Relaxed structures from a DFT study of the etch step (*Si)3SiCl + Cl(g) → (*Si)2SiCl2 + *Si• (Cl• breaking the Si-Si back bond) on Si(111), with one Cl on each top Si atom

They can include metastable forms and reference structures, such as a clean host or a free molecule. Learned potentials proposed many of the starting structures, and made any amorphous part.

A slab (Cl10H9Si54, net moment 1 μB), relaxed in r2SCAN+rVV10 with the first 27 atoms held:
73
Lattice="11.531 0 0 -5.7655 9.9861 0 0 0 27.5" pbc="T T F"
H 1.921 1.11 6
H 5.765 1.11 6
H 9.609 1.11 6
H 0 4.439 6
H 3.843 4.439 6
H 7.687 4.439 6
H -1.922 7.767 6
H 1.921 7.767 6
H 5.765 7.767 6
Si 1.922 1.11 7.495
Si 5.765 1.11 7.495
Si 9.609 1.11 7.495
Si 0 4.438 7.495
Si 3.844 4.438 7.495
Si 7.687 4.438 7.495
Si -1.922 7.767 7.495
Si 1.922 7.767 7.495
Si 5.766 7.767 7.495
Si 0 0 8.28
Si 3.844 0 8.28
Si 7.687 0 8.28
Si -1.922 3.329 8.28
Si 1.922 3.329 8.28
Si 5.766 3.329 8.28
Si -3.844 6.657 8.28
Si 0 6.657 8.28
Si 3.844 6.657 8.28
Si -1.92 3.327 10.628
Si 1.923 3.327 10.628
Si 5.767 3.327 10.627
Si -3.842 6.657 10.628
Si 0.001 6.658 10.628
Si 3.845 6.657 10.627
Si -5.764 9.985 10.629
Si -1.92 9.984 10.629
Si 1.924 9.985 10.629
Si 0.001 2.218 11.418
Si 3.845 2.218 11.416
Si 7.688 2.218 11.417
Si -1.921 5.548 11.417
Si 1.921 5.548 11.415
Si 5.766 5.547 11.416
Si -3.843 8.876 11.42
Si 0.001 8.877 11.421
Si 3.844 8.876 11.419
Si 0.002 2.216 13.772
Si 3.846 2.218 13.769
Si 7.69 2.218 13.77
Si -1.918 5.547 13.77
Si 1.923 5.546 13.767
Si 5.767 5.546 13.768
Si -3.843 8.874 13.775
Si 0.002 8.877 13.777
Si 3.847 8.873 13.774
Si 1.924 1.109 14.547
Si 9.609 1.108 14.547
Si 0.001 4.437 14.545
Si 3.843 4.438 14.542
Si 7.688 4.438 14.544
Si -1.921 7.766 14.548
Si 1.922 7.765 14.548
Si 5.766 1.113 14.551
Si 5.766 7.762 14.552
Cl 1.93 1.111 16.604
Cl 5.77 1.137 16.606
Cl 9.611 1.108 16.603
Cl 0.004 4.438 16.602
Cl 3.845 4.442 16.596
Cl 7.692 4.448 16.599
Cl 5.769 7.742 16.607
Cl -1.92 7.764 16.605
Cl 1.931 7.758 16.605
Cl 5.776 4.393 19.224

A slab (Cl10H9Si54, net moment 1 μB), relaxed in r2SCAN+rVV10 with the first 27 atoms held:
73
Lattice="11.531 0 0 -5.7655 9.9861 0 0 0 27.5" pbc="T T F"
H 1.921 1.11 6
H 5.765 1.11 6
H 9.609 1.11 6
H 0 4.439 6
H 3.843 4.439 6
H 7.687 4.439 6
H -1.922 7.767 6
H 1.921 7.767 6
H 5.765 7.767 6
Si 1.922 1.11 7.495
Si 5.765 1.11 7.495
Si 9.609 1.11 7.495
Si 0 4.438 7.495
Si 3.844 4.438 7.495
Si 7.687 4.438 7.495
Si -1.922 7.767 7.495
Si 1.922 7.767 7.495
Si 5.766 7.767 7.495
Si 0 0 8.28
Si 3.844 0 8.28
Si 7.687 0 8.28
Si -1.922 3.329 8.28
Si 1.922 3.329 8.28
Si 5.766 3.329 8.28
Si -3.844 6.657 8.28
Si 0 6.657 8.28
Si 3.844 6.657 8.28
Si 7.69 0 10.628
Si -1.92 3.328 10.628
Si 1.923 3.327 10.628
Si 5.767 3.327 10.628
Si -3.843 6.656 10.629
Si -0.001 6.659 10.628
Si 3.846 6.656 10.628
Si -5.764 9.984 10.628
Si -1.921 9.984 10.629
Si 0.001 2.218 11.417
Si 3.844 2.218 11.416
Si 7.689 2.219 11.418
Si -1.921 5.548 11.417
Si 1.921 5.548 11.413
Si 5.765 5.546 11.418
Si -3.844 8.875 11.419
Si 0.002 8.878 11.42
Si 3.845 8.876 11.418
Si 0.002 2.216 13.771
Si 3.846 2.212 13.769
Si 7.69 2.219 13.77
Si -1.921 5.546 13.77
Si 1.921 5.549 13.766
Si 5.772 5.546 13.772
Si -3.842 8.874 13.774
Si 0.005 8.877 13.776
Si 3.847 8.875 13.773
Si 1.922 1.108 14.547
Si 9.61 1.109 14.545
Si 0.001 4.436 14.543
Si 3.843 4.435 14.533
Si -1.919 7.766 14.545
Si 1.925 7.766 14.549
Si 5.766 7.763 14.55
Si 5.768 1.112 14.551
Si 7.691 4.437 14.552
Cl 1.92 1.104 16.603
Cl 5.755 1.145 16.604
Cl 9.612 1.109 16.602
Cl -0.001 4.438 16.601
Cl 7.674 4.436 16.605
Cl 3.76 4.462 16.595
Cl 5.764 7.746 16.606
Cl -1.912 7.769 16.602
Cl 1.931 7.756 16.607
Cl 5.135 3.727 19.143

A slab (Cl10H9Si54), relaxed in r2SCAN+rVV10 with the first 27 atoms held:
73
Lattice="11.531 0 0 -5.7655 9.9861 0 0 0 27.5" pbc="T T F"
H 1.921 1.11 6
H 5.765 1.11 6
H 9.609 1.11 6
H 0 4.439 6
H 3.843 4.439 6
H 7.687 4.439 6
H -1.922 7.767 6
H 1.921 7.767 6
H 5.765 7.767 6
Si 1.922 1.11 7.495
Si 5.765 1.11 7.495
Si 9.609 1.11 7.495
Si 0 4.438 7.495
Si 3.844 4.438 7.495
Si 7.687 4.438 7.495
Si -1.922 7.767 7.495
Si 1.922 7.767 7.495
Si 5.766 7.767 7.495
Si 0 0 8.28
Si 3.844 0 8.28
Si 7.687 0 8.28
Si -1.922 3.329 8.28
Si 1.922 3.329 8.28
Si 5.766 3.329 8.28
Si -3.844 6.657 8.28
Si 0 6.657 8.28
Si 3.844 6.657 8.28
Si 3.858 0.034 10.625
Si -1.918 3.321 10.625
Si 1.91 3.348 10.637
Si 5.787 3.347 10.635
Si -3.833 6.646 10.623
Si -0.005 6.644 10.624
Si 3.849 6.67 10.629
Si 1.933 9.985 10.622
Si 5.765 9.982 10.622
Si -3.819 8.875 11.335
Si 0.007 8.868 11.333
Si 0.008 2.21 11.399
Si 7.702 2.212 11.398
Si 3.856 2.269 11.405
Si -1.913 5.525 11.416
Si 1.94 5.557 11.412
Si 5.768 5.561 11.411
Si 3.856 8.879 11.413
Si -0.001 8.773 13.648
Si 3.852 1.777 13.716
Si 0.012 2.187 13.746
Si 7.69 2.194 13.746
Si -3.804 8.783 13.653
Si -1.906 5.478 13.775
Si 1.883 5.571 13.769
Si 5.83 5.577 13.766
Si 3.854 8.867 13.77
Si 1.842 0.936 14.5
Si 5.873 0.924 14.486
Si 9.617 1.096 14.523
Si -1.899 7.697 14.5
Si 1.9 7.792 14.496
Si 5.824 7.799 14.492
Si 0.032 4.383 14.559
Si 7.692 4.39 14.559
Si 3.86 5.123 14.888
Cl 3.89 3.13 15.583
Cl 1.63 7.978 16.531
Cl 6.095 7.989 16.528
Cl 1.866 0.942 16.563
Cl 5.866 0.921 16.551
Cl 9.628 1.115 16.588
Cl 0.094 4.389 16.623
Cl 7.64 4.39 16.622
Cl -1.897 7.736 16.56
Cl 3.865 5.803 16.821

A slab (Cl10H9Si54, net moment 1 μB), relaxed in r2SCAN+rVV10 with the first 27 atoms held:
73
Lattice="11.531 0 0 -5.7655 9.9861 0 0 0 27.5" pbc="T T F"
H 1.921 1.11 6
H 5.765 1.11 6
H 9.609 1.11 6
H 0 4.439 6
H 3.843 4.439 6
H 7.687 4.439 6
H -1.922 7.767 6
H 1.921 7.767 6
H 5.765 7.767 6
Si 1.922 1.11 7.495
Si 5.765 1.11 7.495
Si 9.609 1.11 7.495
Si 0 4.438 7.495
Si 3.844 4.438 7.495
Si 7.687 4.438 7.495
Si -1.922 7.767 7.495
Si 1.922 7.767 7.495
Si 5.766 7.767 7.495
Si 0 0 8.28
Si 3.844 0 8.28
Si 7.687 0 8.28
Si -1.922 3.329 8.28
Si 1.922 3.329 8.28
Si 5.766 3.329 8.28
Si -3.844 6.657 8.28
Si 0 6.657 8.28
Si 3.844 6.657 8.28
Si 3.839 0.017 10.636
Si 7.695 0.01 10.63
Si 1.927 3.328 10.633
Si 5.769 3.326 10.643
Si 9.605 3.317 10.63
Si 0.005 6.655 10.596
Si 3.847 6.653 10.633
Si 7.671 6.653 10.636
Si -5.761 9.984 10.623
Si 0.005 2.213 11.409
Si 1.921 5.549 11.404
Si -1.911 5.551 11.356
Si -3.843 8.876 11.419
Si 0.002 8.866 11.356
Si 3.851 8.876 11.409
Si 3.85 2.238 11.464
Si 7.684 2.221 11.461
Si 5.752 5.533 11.464
Si -1.878 5.554 13.68
Si 1.904 5.558 13.749
Si 0.017 8.835 13.68
Si 0.007 2.201 13.761
Si 3.852 2.201 13.841
Si 7.678 2.224 13.839
Si 5.785 5.55 13.841
Si -3.829 8.868 13.777
Si 3.862 8.88 13.761
Si 5.777 1.008 14.54
Si 0.003 4.418 14.507
Si 7.781 4.479 14.54
Si -1.895 7.751 14.504
Si 1.941 7.775 14.507
Si 1.921 1.097 14.567
Si 9.616 1.106 14.552
Si 5.776 7.774 14.567
Si 4.271 4.192 15.037
Cl 2.871 5 16.327
Cl 5.763 0.532 16.545
Cl 8.186 4.729 16.545
Cl 1.923 1.122 16.63
Cl 9.63 1.098 16.614
Cl 5.418 3.53 16.636
Cl -0.142 4.364 16.561
Cl -1.903 7.756 16.562
Cl 5.755 7.76 16.629
Cl 1.915 7.928 16.561

A slab (Cl10H9Si54), relaxed in r2SCAN+rVV10 with the first 27 atoms held:
73
Lattice="11.531 0 0 -5.7655 9.9861 0 0 0 27.5" pbc="T T F"
H 1.921 1.11 6
H 5.765 1.11 6
H 9.609 1.11 6
H 0 4.439 6
H 3.843 4.439 6
H 7.687 4.439 6
H -1.922 7.767 6
H 1.921 7.767 6
H 5.765 7.767 6
Si 1.922 1.11 7.495
Si 5.765 1.11 7.495
Si 9.609 1.11 7.495
Si 0 4.438 7.495
Si 3.844 4.438 7.495
Si 7.687 4.438 7.495
Si -1.922 7.767 7.495
Si 1.922 7.767 7.495
Si 5.766 7.767 7.495
Si 0 0 8.28
Si 3.844 0 8.28
Si 7.687 0 8.28
Si -1.922 3.329 8.28
Si 1.922 3.329 8.28
Si 5.766 3.329 8.28
Si -3.844 6.657 8.28
Si 0 6.657 8.28
Si 3.844 6.657 8.28
Si 3.858 0.034 10.625
Si 7.698 -0.001 10.622
Si -1.918 3.321 10.625
Si 1.911 3.348 10.637
Si 5.787 3.347 10.635
Si -3.833 6.646 10.623
Si -0.004 6.644 10.624
Si 3.849 6.67 10.629
Si 5.765 9.982 10.622
Si -3.819 8.875 11.335
Si 0.007 8.868 11.333
Si 0.008 2.21 11.399
Si 7.702 2.212 11.398
Si 3.856 2.269 11.405
Si -1.913 5.525 11.416
Si 1.94 5.557 11.412
Si 5.768 5.561 11.412
Si 3.856 8.879 11.413
Si -0.001 8.773 13.648
Si 3.852 1.777 13.716
Si 0.012 2.187 13.746
Si 7.69 2.194 13.746
Si -3.804 8.783 13.653
Si -1.906 5.478 13.775
Si 1.883 5.571 13.769
Si 5.83 5.577 13.767
Si 3.854 8.867 13.77
Si 1.842 0.936 14.5
Si 5.873 0.925 14.486
Si 9.617 1.096 14.523
Si -1.899 7.697 14.5
Si 1.9 7.792 14.496
Si 5.824 7.799 14.492
Si 0.032 4.383 14.559
Si 7.692 4.39 14.559
Si 3.86 5.122 14.889
Cl 3.891 3.13 15.585
Cl 1.63 7.978 16.531
Cl 6.095 7.988 16.529
Cl 1.866 0.943 16.563
Cl 5.867 0.921 16.551
Cl 9.628 1.115 16.588
Cl 0.093 4.388 16.623
Cl 7.641 4.391 16.622
Cl -1.897 7.736 16.56
Cl 3.866 5.805 16.821
